Relaxed crystal structures

Zr3B4N (R-3m), relaxed in PBEsol:
{"group": "R-3m", "cell": {"a": 3.158, "c": 29.253}, "sites": [["N", "3a", 0, 0, 0], ["Zr", "3b", 0, 0, 0.5], ["Zr", "6c", 0, 0, 0.3805], ["B", "6c", 0, 0, 0.1074], ["B", "6c", 0, 0, 0.2275]]}
